Relaxed structures from a DFT study of interstitial H at the coincidence interface of Si-terminated CoSi2(111) with Ru(0001)

They can include metastable forms and reference structures, such as a clean host or a free molecule. Learned potentials proposed many of the starting structures, and made any amorphous part.

A slab (Co35HRu52Si70), relaxed in r2SCAN with the first 34 atoms held:
158
Lattice="9.3964 3.255 0 -7.5171 6.51 0 0 0 34.78" pbc="T T F"
Ru 3.912 2.855 12.574
Ru 2.38 4.944 12.574
Ru 4.955 5.226 12.574
Ru -1.651 2.217 12.725
Ru 1.214 2.445 12.683
Ru 6.659 3.095 12.683
Ru -4.788 6.826 12.725
Ru 0.772 7.237 12.725
Ru 3.374 7.486 12.683
Ru -3.25 4.467 12.837
Ru -0.377 4.727 12.837
Ru -2.039 7.086 12.837
Ru 9.387 3.257 13.3
Si -0.111 2.362 14.631
Si -5.432 5.419 14.631
Si -1.889 5.427 14.641
Si -0.124 8.499 14.631
Si 3.792 1.951 14.658
Si 1.656 5.5 14.658
Si 5.798 5.575 14.658
Co 3.749 4.342 14.96
Co 1.771 1.116 15.12
Co 7.531 4.242 15.12
Co 1.944 7.668 15.12
Co -3.706 4.341 15.526
Co -0.04 4.396 15.526
Co -1.921 7.544 15.526
Si 1.897 3.27 16.08
Si 5.603 3.274 16.08
Si 9.387 3.257 16.092
Si 3.747 6.482 16.08
Si -1.857 3.215 16.226
Si -3.821 6.505 16.226
Si 0.011 6.56 16.226
Ru 1.298 0.908 6.504
Ru -3.039 2.942 6.517
Ru -0.306 3.17 6.519
Ru 2.449 3.412 6.503
Ru 5.206 3.676 6.503
Ru 7.95 3.931 6.504
Ru -4.63 5.183 6.52
Ru -1.886 5.425 6.522
Ru 0.841 5.671 6.517
Ru 3.6 5.933 6.503
Ru -3.463 7.665 6.516
Ru -0.722 7.922 6.518
Ru 2.006 8.181 6.504
Ru -1.592 2.255 8.539
Ru 1.123 2.482 8.517
Ru 3.912 2.736 8.513
Ru 6.674 2.993 8.517
Ru 9.387 3.256 8.533
Ru 2.28 5.003 8.514
Ru 5.059 5.282 8.514
Ru -4.779 6.754 8.539
Ru 0.709 7.266 8.539
Ru 3.455 7.546 8.518
Ru -3.184 4.534 8.562
Ru -0.466 4.75 8.562
Ru -2.012 6.995 8.561
Ru 2.43 3.394 10.542
Ru 5.231 3.674 10.542
Ru 3.588 5.96 10.542
Ru -3.04 2.961 10.634
Ru 0.824 5.664 10.635
Ru -3.448 7.659 10.634
Ru 1.266 0.893 10.66
Ru -0.296 3.168 10.681
Ru 7.978 3.916 10.661
Ru -4.642 5.178 10.681
Ru -1.888 5.428 10.722
Ru -0.728 7.937 10.682
Ru 2.004 8.217 10.661
Si 3.749 4.344 17.514
Si 1.848 1.098 17.563
Si 7.509 4.32 17.563
Si 1.888 7.612 17.561
Si -3.767 4.339 17.754
Si -0.005 4.347 17.753
Si -1.894 7.598 17.752
Co 1.917 3.244 18.368
Co 5.615 3.304 18.365
Co 9.386 3.257 18.361
Co 3.712 6.48 18.365
Co -1.882 3.213 18.471
Co -3.811 6.531 18.474
Co 0.027 6.54 18.474
Si 0.028 2.157 19.183
Si 3.767 2.193 19.207
Si -5.677 5.402 19.185
Si -1.889 5.427 19.214
Si 1.88 5.399 19.204
Si 5.601 5.432 19.206
Si -0.017 8.721 19.182
Si 1.877 3.252 20.705
Si 5.627 3.271 20.7
Si 9.388 3.255 20.694
Si 3.743 6.507 20.7
Si -1.89 3.252 20.757
Si -3.77 6.514 20.761
Si -0.008 6.514 20.761
Co -0.001 2.161 21.48
Co 3.755 2.183 21.501
Co -5.655 5.418 21.482
Co -1.891 5.423 21.505
Co 1.875 5.416 21.497
Co 5.618 5.431 21.497
Co -0.012 8.698 21.479
Si 1.873 1.08 22.247
Si -0.007 4.331 22.244
Si -1.887 7.6 22.244
Si 1.862 7.596 22.236
Si -3.777 4.339 22.258
Si 3.75 4.343 22.259
Si 7.505 4.348 22.25
Si -0.005 2.164 23.788
Si 3.751 2.168 23.8
Si -5.651 5.422 23.788
Si -1.887 5.413 23.8
Si 1.876 5.426 23.797
Si 5.626 5.425 23.789
Si -0.019 8.686 23.785
Co 0.004 4.334 24.543
Co -1.89 7.58 24.543
Co 1.858 7.602 24.537
Co 1.874 1.079 24.556
Co -3.772 4.336 24.568
Co 3.752 4.337 24.568
Co 7.506 4.344 24.561
Si 1.875 3.247 25.336
Si 5.633 3.243 25.308
Si -1.882 3.257 25.312
Si 9.387 3.253 25.328
Si -3.766 6.503 25.341
Si -0.008 6.503 25.326
Si 3.74 6.511 25.308
Si 0.007 4.342 26.838
Si -1.891 7.572 26.838
Si 1.854 7.601 26.836
Si 1.871 1.08 26.857
Si -3.768 4.327 26.881
Si 3.758 4.34 26.883
Si 7.499 4.343 26.877
Co 5.631 3.223 27.569
Co -1.865 3.264 27.574
Co 1.881 3.251 27.627
Co 9.38 3.257 27.62
Co -3.771 6.495 27.634
Co -0.009 6.504 27.614
Co 3.724 6.517 27.569
Si -0.004 2.172 28.245
Si 3.756 2.156 28.249
Si -5.658 5.42 28.246
Si 1.86 5.427 28.249
Si -0.01 8.665 28.249
Si -1.878 5.425 28.253
Si 5.627 5.421 28.288
H 5.638 5.425 29.783
